Relaxed structures: ScB3N4

The Sc and B atoms of ScB3N4 were arranged in different patterns on the sites that they share. All patterns used one cell of 16 atoms with 8 of these sites, and the atoms and the lattice relaxed.

ScB3N4 (P-43m), P-43m order, relaxed in LDA (Quantum ESPRESSO):
{"group": "P-43m", "cell": {"a": 3.926}, "sites": [["B", "3c", 0, 0.5, 0.5], ["N", "4e", 0.2805, 0.2805, 0.7195], ["Sc", "1a", 0, 0, 0]]}

ScB3N4 (P-43m), P-43m order, relaxed in OFR2 (VASP):
{"group": "P-43m", "cell": {"a": 3.981}, "sites": [["B", "3c", 0, 0.5, 0.5], ["N", "4e", 0.2799, 0.2799, 0.7201], ["Sc", "1a", 0, 0, 0]]}

ScB3N4 (P-43m), P-43m order, relaxed in SCAN (VASP):
{"group": "P-43m", "cell": {"a": 3.967}, "sites": [["B", "3c", 0, 0.5, 0.5], ["N", "4e", 0.2804, 0.2804, 0.7196], ["Sc", "1a", 0, 0, 0]]}
